Relaxed structures from a DFT study of Zr on Hf's site next to a vacancy of O in HfO2 (P21/c); on the O site with 4 Hf at 2.14 to 2.25 Å

They can include metastable forms, forms that only their symmetry keeps from distorting, and reference structures, such as a clean host or a free molecule. Many lattices were held, and may come from another functional. Learned potentials proposed many of the starting structures, and made any amorphous part.

A supercell with the defect (47 Hf, 95 O and 1 Zr atoms), relaxed in r2SCAN:
143
Lattice="-4.2489 10.3633 -5.2169 4.2489 10.3633 5.2169 11.0918 -5.1816 -5.2374" pbc="T T T"
Zr 7.722 5.414 -8.944
O 6.638 3.857 -7.726
O 6.626 8.972 -7.743
O 8.481 0.875 -7.039
O 3.384 6.069 -7.046
O 8.469 6.056 -7.033
O 8.473 11.22 -7.038
Hf 5.079 10.144 -6.756
Hf 5.077 4.953 -6.748
Hf 7.299 2.377 -6.321
Hf 2.186 7.556 -6.316
Hf 7.312 7.555 -6.333
O 9.03 -1.723 -6.047
O 3.907 3.453 -6.034
O 9.013 3.467 -6.031
O -1.211 8.649 -6.022
O 9.037 8.639 -6.044
O 3.896 8.655 -6.03
O 10.848 1.259 -5.352
O 5.74 6.446 -5.401
O 10.845 11.615 -5.352
O 10.827 -3.92 -5.324
O 5.732 1.257 -5.345
O 0.623 6.436 -5.338
O 10.848 6.437 -5.349
O 0.62 11.62 -5.335
O 5.728 11.622 -5.345
O 6.218 3.924 -5.113
O 1.107 9.106 -5.111
O 6.22 9.114 -5.123
O 8.046 1.718 -4.429
O 2.943 6.893 -4.431
O 8.052 6.896 -4.421
O -2.17 12.097 -4.421
O 2.935 12.082 -4.42
O 8.046 12.081 -4.429
Hf 9.777 -2.37 -4.151
Hf 4.655 7.994 -4.151
Hf 9.763 13.171 -4.151
Hf 4.653 2.803 -4.137
Hf 9.767 2.802 -4.148
Hf -0.461 7.99 -4.132
Hf 9.768 7.986 -4.149
Hf -0.452 13.174 -4.135
Hf 4.654 13.17 -4.141
Hf 6.87 0.215 -3.709
Hf 11.991 0.217 -3.72
Hf 1.758 5.398 -3.704
Hf 6.879 5.396 -3.717
Hf 11.982 5.396 -3.716
Hf 1.756 10.578 -3.7
Hf 6.87 10.578 -3.71
Hf 11.983 10.58 -3.716
Hf 6.871 15.765 -3.712
O 8.584 -0.868 -3.429
O 3.475 4.309 -3.425
O 8.587 4.304 -3.424
O -1.626 9.475 -3.39
O 3.476 9.486 -3.42
O 8.59 9.492 -3.431
O 3.476 14.673 -3.421
O 8.59 14.678 -3.432
O 5.308 6.513 -2.754
O 5.3 1.332 -2.73
O 10.416 1.319 -2.741
O 0.189 6.517 -2.725
O 10.416 6.513 -2.737
O 0.187 11.698 -2.724
O 5.3 11.696 -2.73
O 10.415 11.702 -2.739
O 5.304 16.878 -2.731
O 5.787 -1.334 -2.507
O 0.678 3.849 -2.5
O 5.79 3.846 -2.506
O 10.9 3.839 -2.515
O 0.69 9.031 -2.496
O 5.79 9.028 -2.509
O 10.905 9.029 -2.512
O 0.68 14.211 -2.5
O 5.794 14.212 -2.505
O 2.501 0.875 -1.808
O 7.616 0.874 -1.816
O 7.616 6.049 -1.816
O 12.727 6.049 -1.821
O 2.507 6.059 -1.815
O 2.505 11.236 -1.81
O 7.614 11.232 -1.816
O 2.505 16.418 -1.812
Hf 4.219 -0.216 -1.528
Hf -0.892 4.969 -1.525
Hf 4.224 4.967 -1.536
Hf 9.336 4.964 -1.535
Hf -0.9 10.142 -1.524
Hf 4.222 10.145 -1.529
Hf 9.335 10.147 -1.538
Hf -0.889 15.326 -1.522
Hf 4.22 15.327 -1.529
Hf 1.326 2.381 -1.085
Hf 6.438 2.375 -1.096
Hf 11.547 2.369 -1.104
Hf 1.325 7.559 -1.093
Hf 6.441 7.556 -1.103
Hf 11.557 7.557 -1.102
Hf 1.323 12.736 -1.089
Hf 6.433 12.733 -1.095
Hf 1.322 17.92 -1.09
O 3.045 3.467 -0.816
O 8.156 3.463 -0.814
O 13.259 3.458 -0.828
O 3.043 8.646 -0.806
O 8.158 8.644 -0.818
O 3.043 13.824 -0.808
O 4.871 6.441 -0.128
O 9.986 6.44 -0.125
O 4.865 11.618 -0.114
O 0.249 3.931 0.11
O 5.359 3.928 0.104
O 10.472 3.926 0.098
O 0.242 9.105 0.112
O 5.36 9.106 0.104
O 10.472 9.106 0.098
O 0.251 14.287 0.114
O 5.358 14.286 0.107
O 0.228 19.453 0.094
O 2.071 6.897 0.802
O 7.186 6.9 0.792
O 12.307 6.9 0.793
O 2.071 12.079 0.804
O 7.182 12.081 0.797
O 2.07 17.262 0.799
Hf 3.793 7.989 1.081
Hf 8.902 7.99 1.076
Hf 3.788 13.17 1.086
Hf 6.009 5.399 1.513
Hf 6.003 10.579 1.519
O 2.612 4.31 1.8
O 2.609 9.488 1.805
O 7.721 9.491 1.797
O 2.612 14.675 1.802
O 4.437 6.515 2.489
O 4.432 11.698 2.506
O 4.925 9.03 2.713
Hf 3.352 10.142 3.695
